Relaxed surfaces of LiInZn2S4 (I-4)

Miller indices refer to the conventional cell with roughly a = 5.5 Å, c = 11.0 Å. A slab's termination, or an adsorbate's site, needn't be the most stable one. Unless it was free, the lattice is the bulk crystal's, which may come from another functional.

A (102) slab (6 In, 6 Li, 24 S and 12 Zn atoms), relaxed in r2SCAN+rVV10 with the first 16 atoms held:
48
Lattice="5.5024 0 0 0 15.5216 0 0 0 24.181" pbc="T T F"
Zn 0 3.86 11.137
In 0 7.74 11.137
S 4.044 9.733 11.141
Li 0 11.62 11.137
S 4.162 13.591 11.05
Zn 0 15.501 11.137
S 4.21 1.922 11.191
S 4.091 5.713 11.167
S 1.411 3.88 12.991
S 1.293 0.022 13.081
Li 2.751 1.909 13.077
Zn 2.751 5.789 13.077
S 1.459 7.733 13.131
Zn 2.751 9.67 13.077
S 1.34 11.523 13.108
In 2.751 13.55 13.077
S 4.14 5.849 7.024
S 4.08 2.054 7.086
S 3.971 13.638 7.145
S 4.03 9.602 7.211
Li 5.322 0.083 7.354
Zn 5.128 3.965 7.664
Zn 5.174 7.658 7.67
In 5.145 11.676 7.756
Li 2.821 5.795 9.019
In 2.789 1.94 9.133
S 1.423 7.771 9.12
Zn 2.798 13.688 9.145
S 1.316 3.953 9.226
Zn 2.738 9.667 9.176
S 1.327 15.453 9.203
S 1.523 11.66 9.275
S 4.218 9.682 14.91
S 4.11 1.77 15.011
In 5.482 3.786 15.018
S 4.094 5.84 14.99
Li 0.048 7.699 15.142
Zn 0.035 11.674 15.077
S 4.188 13.545 15.086
Zn 0.094 15.423 15.134
Zn 2.391 1.803 16.5
Zn 2.427 5.756 16.505
In 2.388 9.648 16.518
Li 2.554 13.584 16.858
S 1.401 3.82 17.048
S 1.273 0 17.059
S 1.189 11.615 17.077
S 1.369 7.594 17.202

A (100) slab (4 In, 4 Li, 16 S and 8 Zn atoms), relaxed in r2SCAN+rVV10:
32
Lattice="5.5024 0 0 0 10.946 0 0 0 25.4156" pbc="T T F"
S 3.858 9.439 6.988
S 1.583 1.728 7.091
Zn 2.754 0.142 8.096
Li 2.818 5.261 8.6
Zn 0.376 2.216 8.802
In 5.099 8.758 8.823
S 4.149 1.231 9.871
S 1.516 9.683 9.937
S 1.27 4.118 9.954
S 4.083 6.767 9.985
In 2.831 2.723 11.32
Zn 2.658 8.173 11.29
Zn 5.487 5.467 11.362
Li 0.045 10.937 11.375
S 1.368 6.813 12.632
S 4.018 9.583 12.624
S 1.383 1.34 12.783
S 4.236 4.11 12.792
Li 2.707 5.464 14.041
Zn 0.093 2.7 14.126
In 5.423 8.196 14.095
Zn 2.767 10.94 14.054
S 4.17 1.294 15.43
S 1.235 4.21 15.478
S 4.105 6.704 15.545
S 1.482 9.591 15.462
In 3.155 3.285 16.592
Zn 2.375 7.689 16.613
Li 5.436 10.734 16.816
Zn 5.499 5.615 17.319
S 1.168 7.201 18.324
S 4.396 3.966 18.428

A (110) slab (3 In, 3 Li, 12 S and 6 Zn atoms), relaxed in r2SCAN+rVV10 with the first 8 atoms held:
24
Lattice="6.715 0 0 -2.2063 6.3422 0 0 0 24.1843" pbc="T T F"
Li 0 0 11.145
S 0.064 2.383 11.061
Zn 2.254 3.171 11.145
S 2.279 5.499 11.228
Zn 3.358 0 13.09
S 3.288 2.333 13.056
In -1.103 3.171 13.09
S -1.075 5.641 13.124
S 2.31 5.581 7.124
S 0.016 2.408 7.216
Li 2.182 3.239 7.392
Zn 6.417 0.284 7.688
Zn -1.067 3.165 9.016
In 1.143 6.316 9.087
S -1.17 5.491 9.215
S 3.426 2.444 9.302
Zn 6.71 0.003 15.011
S 2.33 5.511 14.979
Li 2.287 3.144 15.096
S 0.035 2.333 15.187
In 3.078 0.246 16.549
Zn 5.28 3.314 16.565
S -1.261 5.546 17.066
S 3.322 2.496 17.291

A (103) slab (8 In, 8 Li, 32 S and 16 Zn atoms), relaxed in r2SCAN+rVV10 with the first 22 atoms held:
64
Lattice="10.2783 0 0 2.9456 10.6032 0 0 0 26.5034" pbc="T T F"
S 1.42 0.947 11.404
S 2.893 6.249 11.404
Zn 4.387 4.492 11.731
Zn 5.86 9.794 11.731
S 5.037 0.065 12.124
S 6.51 5.367 12.124
In 8.053 3.473 12.491
In 9.526 8.775 12.491
S 10.327 4.356 12.885
S 11.8 9.657 12.885
Li 1.441 2.455 13.252
Li 2.914 7.757 13.252
S 3.679 3.224 13.553
S 5.152 8.526 13.553
Zn 5.108 1.436 14.012
Zn 6.581 6.738 14.012
S 7.28 2.175 14.445
S 8.753 7.476 14.445
Zn 8.774 0.418 14.772
Zn 10.247 5.719 14.772
S 0.619 1.293 15.165
S 2.092 6.594 15.165
Li 3.216 10.37 7.269
S 2.301 0.823 7.419
S 3.691 6.09 7.382
S 7.353 5.046 8.11
S 8.832 10.352 8.088
Zn 5.167 4.7 8.31
Zn 6.667 9.946 8.37
S 10.905 4.186 8.994
Zn 8.701 3.644 9.1
Zn 10.106 8.885 9.078
S 12.356 9.41 9.081
In 3.626 7.437 9.329
In 2.134 2.283 9.365
S 4.436 3.111 9.871
S 5.895 8.4 9.889
Li 5.854 1.192 10.002
Li 7.324 6.476 10.005
S 8.084 1.962 10.543
S 9.556 7.252 10.559
Zn 9.577 0.201 10.95
Zn 11.062 5.455 10.902
In 3.561 4.67 15.536
In 5.093 10.023 15.474
S 4.454 0.222 15.926
S 5.898 5.5 15.89
Li 7.313 3.669 16.385
Li 8.772 8.933 16.404
S 9.599 4.418 16.645
S 11.063 9.687 16.591
Zn 0.823 2.613 17.12
Zn 2.257 7.84 17.13
Zn 4.578 1.941 17.374
Zn 6.155 7.127 17.395
S 4.449 8.664 17.475
S 2.928 3.46 17.595
In 8.22 0.967 18.109
In 9.845 6.28 18.212
S 6.461 2.539 18.418
S 7.978 7.794 18.454
S 10.319 1.581 19.076
S 11.905 6.968 19.126
Li 3.886 10.069 19.234
